Relaxed structures from a DFT study of SiCl2OH adsorbed on Si-terminated tetragonal MoSi2(112)

They can include metastable forms and reference structures, such as a clean host or a free molecule. Learned potentials proposed many of the starting structures, and made any amorphous part.

A slab (Cl2HMo24OSi61), relaxed in rev-vdW-DF2 with the first 48 atoms held:
89
Lattice="12.8556 0 0 -3.222 9.6417 0 0 0 25" pbc="T T F"
Si 3.178 3.18 6
Si 9.606 3.18 6
Si -0.039 6.394 6
Si 6.389 6.394 6
Si 3.172 9.608 6
Si 9.6 9.608 6
Si 5.609 2.397 6.673
Si 12.036 2.397 6.673
Si 2.392 5.611 6.673
Si 8.82 5.611 6.673
Si -0.825 8.825 6.673
Si 5.603 8.825 6.673
Mo 1.581 1.583 7.321
Mo 8.009 1.583 7.321
Mo 4.793 4.797 7.321
Mo 11.22 4.797 7.321
Mo 1.576 8.011 7.321
Mo 8.004 8.011 7.321
Si 3.982 0.769 7.968
Si 10.41 0.769 7.968
Si 0.765 3.983 7.968
Si 7.193 3.983 7.968
Si 3.977 7.197 7.968
Si 10.404 7.197 7.968
Si 3.196 3.199 8.641
Si 9.624 3.199 8.641
Si -0.02 6.413 8.641
Si 6.407 6.413 8.641
Si 3.191 9.627 8.641
Si 9.619 9.627 8.641
Mo 5.597 2.385 9.289
Mo 12.024 2.385 9.289
Mo 2.38 5.599 9.289
Mo 8.808 5.599 9.289
Mo -0.836 8.813 9.289
Mo 5.591 8.813 9.289
Si 1.57 1.571 9.937
Si 7.997 1.571 9.937
Si 4.781 4.785 9.937
Si 11.209 4.785 9.937
Si 1.564 7.999 9.937
Si 7.992 7.999 9.937
Si 4 0.787 10.609
Si 10.428 0.787 10.609
Si 0.784 4.001 10.609
Si 7.212 4.001 10.609
Si 3.995 7.215 10.609
Si 10.423 7.215 10.609
Mo 3.188 3.189 11.258
Mo 9.611 3.197 11.282
Mo -0.025 6.397 11.258
Mo 6.403 6.392 11.261
Mo 3.183 9.624 11.256
Mo 9.61 9.618 11.263
Si 5.607 2.395 11.886
Si 12.035 2.394 11.853
Si 2.393 5.617 11.851
Si 8.808 5.629 11.852
Si -0.82 8.828 11.853
Si 5.606 8.832 11.857
Si 1.589 1.564 12.727
Si 8.011 1.573 12.746
Si -1.591 4.799 12.659
Si 4.794 4.787 12.736
Si 1.579 7.997 12.747
Si 8.017 7.987 12.743
Mo 4.006 0.798 13.147
Mo 10.458 0.799 13.172
Mo 0.806 4.023 13.178
Mo -2.397 7.23 13.162
Mo 4.013 7.241 13.164
Mo 7.244 4.043 13.259
Si 3.222 3.177 13.85
Si 6.413 6.386 13.832
Si 3.231 9.596 13.848
Si 9.661 3.123 13.854
Si -0.007 6.375 13.861
Si 9.637 9.548 13.868
Si -0.552 2.257 14.328
Si 2.556 5.571 14.34
Si -0.64 8.759 14.341
Si 5.681 2.254 14.409
Si 9.223 5.449 14.37
Si 5.824 8.727 14.357
Si 7.224 4.027 15.751
O 8.528 5.312 16.083
H 9.094 5.266 16.88
Cl 8.101 2.536 16.957
Cl 5.713 4.817 16.96

A slab (Cl2HMo24OSi61), relaxed in rev-vdW-DF2 with the first 48 atoms held:
89
Lattice="12.8556 0 0 -3.222 9.6417 0 0 0 25" pbc="T T F"
Si 3.178 3.18 6
Si 9.606 3.18 6
Si -0.039 6.394 6
Si 6.389 6.394 6
Si 3.172 9.608 6
Si 9.6 9.608 6
Si 5.609 2.397 6.673
Si 12.036 2.397 6.673
Si 2.392 5.611 6.673
Si 8.82 5.611 6.673
Si -0.825 8.825 6.673
Si 5.603 8.825 6.673
Mo 1.581 1.583 7.321
Mo 8.009 1.583 7.321
Mo 4.793 4.797 7.321
Mo 11.22 4.797 7.321
Mo 1.576 8.011 7.321
Mo 8.004 8.011 7.321
Si 3.982 0.769 7.968
Si 10.41 0.769 7.968
Si 0.765 3.983 7.968
Si 7.193 3.983 7.968
Si 3.977 7.197 7.968
Si 10.404 7.197 7.968
Si 3.196 3.199 8.641
Si 9.624 3.199 8.641
Si -0.02 6.413 8.641
Si 6.407 6.413 8.641
Si 3.191 9.627 8.641
Si 9.619 9.627 8.641
Mo 5.597 2.385 9.289
Mo 12.024 2.385 9.289
Mo 2.38 5.599 9.289
Mo 8.808 5.599 9.289
Mo -0.836 8.813 9.289
Mo 5.591 8.813 9.289
Si 1.57 1.571 9.937
Si 7.997 1.571 9.937
Si 4.781 4.785 9.937
Si 11.209 4.785 9.937
Si 1.564 7.999 9.937
Si 7.992 7.999 9.937
Si 4 0.787 10.609
Si 10.428 0.787 10.609
Si 0.784 4.001 10.609
Si 7.212 4.001 10.609
Si 3.995 7.215 10.609
Si 10.423 7.215 10.609
Mo 3.189 3.199 11.269
Mo 9.617 3.186 11.266
Mo -0.027 6.401 11.266
Mo 6.385 6.406 11.295
Mo 3.19 9.597 11.266
Mo 9.606 9.612 11.261
Si 12.035 2.405 11.845
Si 2.374 5.635 11.819
Si 5.623 2.386 11.864
Si 8.819 5.605 11.863
Si -0.821 8.826 11.854
Si 5.587 8.854 11.85
Si 1.583 1.555 12.712
Si 8.035 1.569 12.744
Si 4.811 4.763 12.696
Si 11.232 4.778 12.724
Si 8.063 7.996 12.654
Si 1.571 7.982 12.767
Mo 4.025 0.801 13.156
Mo 10.479 0.824 13.168
Mo 0.803 4.018 13.171
Mo 7.239 4.013 13.176
Mo -2.407 7.239 13.174
Mo 4.014 7.247 13.299
Si 3.224 3.077 13.85
Si 3.207 9.632 13.822
Si 9.655 3.135 13.87
Si 6.426 6.285 13.894
Si 0.001 6.355 13.872
Si -3.197 9.574 13.865
Si -0.56 2.287 14.32
Si 2.676 5.328 14.283
Si 9.114 5.468 14.346
Si 6.115 8.608 14.277
Si -0.597 8.728 14.347
Si 5.821 2.307 14.382
Si 3.683 7.291 15.762
O 2.901 5.668 16.081
H 2.223 5.511 16.77
Cl 2.279 8.445 16.82
Cl 5.263 7.235 17.15

A slab (Cl2HMo24OSi61), relaxed in rev-vdW-DF2 with the first 48 atoms held:
89
Lattice="12.8556 0 0 -3.222 9.6417 0 0 0 25" pbc="T T F"
Si 3.178 3.18 6
Si 9.606 3.18 6
Si -0.039 6.394 6
Si 6.389 6.394 6
Si 3.172 9.608 6
Si 9.6 9.608 6
Si 5.609 2.397 6.673
Si 12.036 2.397 6.673
Si 2.392 5.611 6.673
Si 8.82 5.611 6.673
Si -0.825 8.825 6.673
Si 5.603 8.825 6.673
Mo 1.581 1.583 7.321
Mo 8.009 1.583 7.321
Mo 4.793 4.797 7.321
Mo 11.22 4.797 7.321
Mo 1.576 8.011 7.321
Mo 8.004 8.011 7.321
Si 3.982 0.769 7.968
Si 10.41 0.769 7.968
Si 0.765 3.983 7.968
Si 7.193 3.983 7.968
Si 3.977 7.197 7.968
Si 10.404 7.197 7.968
Si 3.196 3.199 8.641
Si 9.624 3.199 8.641
Si -0.02 6.413 8.641
Si 6.407 6.413 8.641
Si 3.191 9.627 8.641
Si 9.619 9.627 8.641
Mo 5.597 2.385 9.289
Mo 12.024 2.385 9.289
Mo 2.38 5.599 9.289
Mo 8.808 5.599 9.289
Mo -0.836 8.813 9.289
Mo 5.591 8.813 9.289
Si 1.57 1.571 9.937
Si 7.997 1.571 9.937
Si 4.781 4.785 9.937
Si 11.209 4.785 9.937
Si 1.564 7.999 9.937
Si 7.992 7.999 9.937
Si 4 0.787 10.609
Si 10.428 0.787 10.609
Si 0.784 4.001 10.609
Si 7.212 4.001 10.609
Si 3.995 7.215 10.609
Si 10.423 7.215 10.609
Mo 3.19 3.2 11.274
Mo 9.617 3.186 11.263
Mo -0.027 6.403 11.264
Mo 6.386 6.406 11.283
Mo 3.188 9.598 11.265
Mo 9.607 9.614 11.261
Si 12.034 2.403 11.845
Si 2.381 5.632 11.816
Si 5.621 2.39 11.863
Si 8.819 5.608 11.86
Si -0.823 8.83 11.856
Si 5.59 8.847 11.868
Si 1.586 1.561 12.719
Si 8.03 1.562 12.748
Si 4.809 4.769 12.72
Si 11.228 4.777 12.723
Si 8.051 8.003 12.665
Si 1.576 7.987 12.762
Mo 4.024 0.806 13.164
Mo 10.475 0.824 13.165
Mo 0.798 4.021 13.163
Mo 7.241 4.014 13.172
Mo -2.409 7.239 13.175
Mo 4.023 7.245 13.302
Si 3.203 9.613 13.833
Si 3.225 3.109 13.862
Si 9.655 3.137 13.864
Si 6.453 6.307 13.868
Si -0.006 6.355 13.864
Si -3.198 9.577 13.863
Si -0.568 2.291 14.32
Si 2.611 5.378 14.29
Si 9.103 5.471 14.344
Si 6.083 8.645 14.329
Si -0.587 8.722 14.349
Si 5.831 2.303 14.371
Si 3.901 7.168 15.797
O 2.721 5.795 16.07
H 2.714 5.179 16.832
Cl 3.005 8.618 17.011
Cl 5.432 6.439 17.052

A slab (Cl2HMo24OSi61), relaxed in rev-vdW-DF2 with the first 48 atoms held:
89
Lattice="12.8556 0 0 -3.222 9.6417 0 0 0 25" pbc="T T F"
Si 3.178 3.18 6
Si 9.606 3.18 6
Si -0.039 6.394 6
Si 6.389 6.394 6
Si 3.172 9.608 6
Si 9.6 9.608 6
Si 5.609 2.397 6.673
Si 12.036 2.397 6.673
Si 2.392 5.611 6.673
Si 8.82 5.611 6.673
Si -0.825 8.825 6.673
Si 5.603 8.825 6.673
Mo 1.581 1.583 7.321
Mo 8.009 1.583 7.321
Mo 4.793 4.797 7.321
Mo 11.22 4.797 7.321
Mo 1.576 8.011 7.321
Mo 8.004 8.011 7.321
Si 3.982 0.769 7.968
Si 10.41 0.769 7.968
Si 0.765 3.983 7.968
Si 7.193 3.983 7.968
Si 3.977 7.197 7.968
Si 10.404 7.197 7.968
Si 3.196 3.199 8.641
Si 9.624 3.199 8.641
Si -0.02 6.413 8.641
Si 6.407 6.413 8.641
Si 3.191 9.627 8.641
Si 9.619 9.627 8.641
Mo 5.597 2.385 9.289
Mo 12.024 2.385 9.289
Mo 2.38 5.599 9.289
Mo 8.808 5.599 9.289
Mo -0.836 8.813 9.289
Mo 5.591 8.813 9.289
Si 1.57 1.571 9.937
Si 7.997 1.571 9.937
Si 4.781 4.785 9.937
Si 11.209 4.785 9.937
Si 1.564 7.999 9.937
Si 7.992 7.999 9.937
Si 4 0.787 10.609
Si 10.428 0.787 10.609
Si 0.784 4.001 10.609
Si 7.212 4.001 10.609
Si 3.995 7.215 10.609
Si 10.423 7.215 10.609
Mo 3.19 3.19 11.262
Mo 9.613 3.195 11.26
Mo -0.029 6.403 11.264
Mo 6.402 6.405 11.263
Mo 3.185 9.618 11.266
Mo 9.62 9.615 11.257
Si 5.609 2.403 11.847
Si 12.041 2.403 11.843
Si 2.387 5.617 11.846
Si 8.816 5.619 11.846
Si -0.829 8.832 11.848
Si 5.608 8.827 11.854
Si 1.591 1.569 12.731
Si 8.028 1.565 12.735
Si 4.804 4.782 12.725
Si 11.227 4.781 12.725
Si 1.586 7.997 12.731
Si 8.003 8.012 12.749
Mo 10.45 0.8 13.139
Mo 4.026 0.805 13.17
Mo 0.806 4.019 13.174
Mo 7.234 4.024 13.176
Mo -2.416 7.232 13.169
Mo 4.012 7.229 13.16
Si 3.218 3.142 13.861
Si 9.645 3.13 13.866
Si -0.001 6.358 13.863
Si 6.404 6.377 13.855
Si 3.232 9.559 13.867
Si 9.631 9.573 13.864
Si -0.651 2.302 14.305
Si 5.836 2.287 14.314
Si 2.63 5.507 14.312
Si 9.033 5.506 14.315
Si -0.612 8.724 14.317
Si 5.817 8.717 14.43
Si 5.924 8.7 16.765
Cl 7.926 8.741 17.347
O 8.365 0.375 17.362
Cl 5.14 6.968 17.608
H 8.341 0.512 18.323

A slab (Cl2HMo24OSi61), relaxed in rev-vdW-DF2 with the first 48 atoms held:
89
Lattice="12.8556 0 0 -3.222 9.6417 0 0 0 25" pbc="T T F"
Si 3.178 3.18 6
Si 9.606 3.18 6
Si -0.039 6.394 6
Si 6.389 6.394 6
Si 3.172 9.608 6
Si 9.6 9.608 6
Si 5.609 2.397 6.673
Si 12.036 2.397 6.673
Si 2.392 5.611 6.673
Si 8.82 5.611 6.673
Si -0.825 8.825 6.673
Si 5.603 8.825 6.673
Mo 1.581 1.583 7.321
Mo 8.009 1.583 7.321
Mo 4.793 4.797 7.321
Mo 11.22 4.797 7.321
Mo 1.576 8.011 7.321
Mo 8.004 8.011 7.321
Si 3.982 0.769 7.968
Si 10.41 0.769 7.968
Si 0.765 3.983 7.968
Si 7.193 3.983 7.968
Si 3.977 7.197 7.968
Si 10.404 7.197 7.968
Si 3.196 3.199 8.641
Si 9.624 3.199 8.641
Si -0.02 6.413 8.641
Si 6.407 6.413 8.641
Si 3.191 9.627 8.641
Si 9.619 9.627 8.641
Mo 5.597 2.385 9.289
Mo 12.024 2.385 9.289
Mo 2.38 5.599 9.289
Mo 8.808 5.599 9.289
Mo -0.836 8.813 9.289
Mo 5.591 8.813 9.289
Si 1.57 1.571 9.937
Si 7.997 1.571 9.937
Si 4.781 4.785 9.937
Si 11.209 4.785 9.937
Si 1.564 7.999 9.937
Si 7.992 7.999 9.937
Si 4 0.787 10.609
Si 10.428 0.787 10.609
Si 0.784 4.001 10.609
Si 7.212 4.001 10.609
Si 3.995 7.215 10.609
Si 10.423 7.215 10.609
Mo 3.19 3.19 11.262
Mo 9.613 3.195 11.261
Mo -0.029 6.403 11.264
Mo 6.401 6.405 11.263
Mo 3.184 9.618 11.265
Mo 9.621 9.615 11.257
Si 5.609 2.403 11.846
Si 12.04 2.404 11.844
Si 2.388 5.617 11.847
Si 8.816 5.619 11.846
Si -0.828 8.832 11.847
Si 5.607 8.828 11.858
Si 1.592 1.569 12.729
Si 8.027 1.563 12.737
Si 4.803 4.782 12.726
Si 11.229 4.781 12.727
Si 1.586 7.998 12.73
Si 8.002 8.011 12.75
Mo 10.452 0.801 13.14
Mo 4.026 0.806 13.169
Mo 0.807 4.02 13.173
Mo 7.234 4.023 13.177
Mo -2.415 7.232 13.168
Mo 4.011 7.228 13.16
Si 3.218 3.144 13.861
Si 9.647 3.133 13.863
Si -0.001 6.357 13.864
Si 6.407 6.375 13.855
Si 3.231 9.56 13.866
Si 9.632 9.569 13.864
Si -0.634 2.292 14.305
Si 5.827 2.292 14.315
Si 2.625 5.512 14.315
Si 9.031 5.511 14.315
Si -0.608 8.722 14.316
Si 5.821 8.708 14.428
H 9.004 1.541 16.793
Si 5.891 8.938 16.755
O 8.617 0.781 17.262
Cl 7.865 8.597 17.322
Cl 4.697 7.607 17.772
